Relaxed structures: SrFI on GaTe

In the stack, the two sheets are strained by up to about 3% to share a cell.

The stack (F24Ga30I24Sr24Te30), relaxed in r2SCAN+rVV10:
132
Lattice="12.0533 0 0 -6.0267 17.734 0 0 0 28.8153" pbc="T T F"
Te 2.011 1.184 6.991
Te 6.028 1.189 6.991
Te 10.041 1.188 6.993
Te -0.004 4.735 6.996
Te 4.02 4.732 6.997
Te 8.037 4.736 6.996
Te -2.008 8.285 6.996
Te 2.006 8.288 6.999
Te 6.028 8.283 7
Te -4.019 11.83 6.996
Te 0 11.834 6.992
Te 4.019 11.837 6.993
Te -2.01 15.376 6.991
Te 2.008 15.379 6.991
Te 6.029 15.378 6.99
Ga 2.006 3.533 8.252
Ga 6.034 3.534 8.264
Ga 10.041 3.532 8.264
Ga -0.002 7.082 8.266
Ga 4.014 7.082 8.258
Ga 8.043 7.084 8.266
Ga -2.006 10.638 8.261
Ga 2.011 10.647 8.261
Ga 6.022 10.637 8.265
Ga -4.018 14.182 8.262
Ga -0.001 14.185 8.258
Ga 4.02 14.191 8.259
Ga -2.004 17.724 8.258
Ga 2.005 17.726 8.261
Ga 6.026 17.727 8.256
Ga 2.007 3.531 10.671
Ga 6.034 3.53 10.693
Ga 10.04 3.533 10.697
Ga -0.004 7.084 10.692
Ga 4.016 7.085 10.68
Ga 8.041 7.085 10.699
Ga -2.005 10.639 10.691
Ga 6.021 10.638 10.693
Ga 2.01 10.653 10.684
Ga -4.02 14.178 10.687
Ga 0.001 14.185 10.687
Ga 4.018 14.191 10.689
Ga -2 17.72 10.682
Ga 2.005 17.727 10.694
Ga 6.023 17.725 10.682
Te 2.013 1.18 11.925
Te 0.013 4.732 11.945
Te 4.006 4.733 11.931
Te 2.011 8.299 11.93
Te -2.015 15.369 11.95
Te 6.017 1.186 11.967
Te 10.049 1.186 11.969
Te 8.034 4.735 11.977
Te -2.004 8.285 11.969
Te 6.019 8.283 11.959
Te -4.018 11.823 11.959
Te 0.002 11.839 11.959
Te 4.015 11.845 11.956
Te 2.007 15.385 11.966
Te 6.034 15.375 11.955
I 7.848 1.649 15.817
I -1.212 4.601 15.835
I 4.845 4.601 15.849
I 7.847 7.557 15.814
I -1.202 10.512 15.817
I 4.836 10.505 15.822
I -4.21 13.484 15.818
I 1.817 13.461 15.813
I -1.188 16.437 15.828
I 4.822 16.431 15.82
I 1.813 1.66 15.86
I 1.813 7.543 15.851
Sr 4.833 1.648 17.475
Sr 10.853 1.649 17.473
Sr 1.815 4.603 17.479
Sr 7.844 4.603 17.471
Sr -1.2 7.557 17.472
Sr 4.833 7.558 17.474
Sr 1.816 10.515 17.472
Sr 7.844 10.513 17.469
Sr -1.197 13.47 17.471
Sr 4.829 13.471 17.471
Sr -4.211 16.426 17.474
Sr 1.817 16.427 17.47
F 0.308 0.167 18.814
F 3.324 0.167 18.814
F 6.338 0.169 18.814
F 9.349 0.168 18.814
F 0.308 3.127 18.819
F 3.325 3.126 18.819
F 6.339 3.124 18.818
F 9.349 3.125 18.818
F 0.307 6.08 18.819
F 3.324 6.08 18.819
F 6.338 6.083 18.818
F 9.348 6.082 18.818
F -2.704 9.036 18.813
F 0.309 9.037 18.813
F 3.324 9.037 18.814
F 6.338 9.036 18.813
F -2.703 11.993 18.814
F 0.31 11.993 18.815
F 3.324 11.993 18.814
F 6.337 11.993 18.814
F -2.703 14.948 18.816
F 0.31 14.946 18.815
F 3.322 14.946 18.815
F 6.335 14.948 18.816
Sr 1.816 1.648 20.157
Sr 7.844 1.648 20.159
Sr -1.198 4.603 20.159
Sr 4.831 4.603 20.158
Sr 1.816 7.558 20.157
Sr 7.844 7.558 20.16
Sr -1.197 10.514 20.159
Sr 4.83 10.514 20.159
Sr -4.21 13.47 20.16
Sr 1.816 13.47 20.16
Sr -1.196 16.427 20.159
Sr 4.83 16.427 20.159
I 4.83 1.648 21.807
I 10.857 1.648 21.807
I 1.817 4.603 21.808
I 7.843 4.603 21.808
I -1.197 7.559 21.807
I 4.83 7.559 21.807
I 1.817 10.515 21.807
I 7.844 10.515 21.807
I -1.197 13.47 21.807
I 4.83 13.47 21.807
I -4.21 16.425 21.807
I 1.817 16.425 21.807
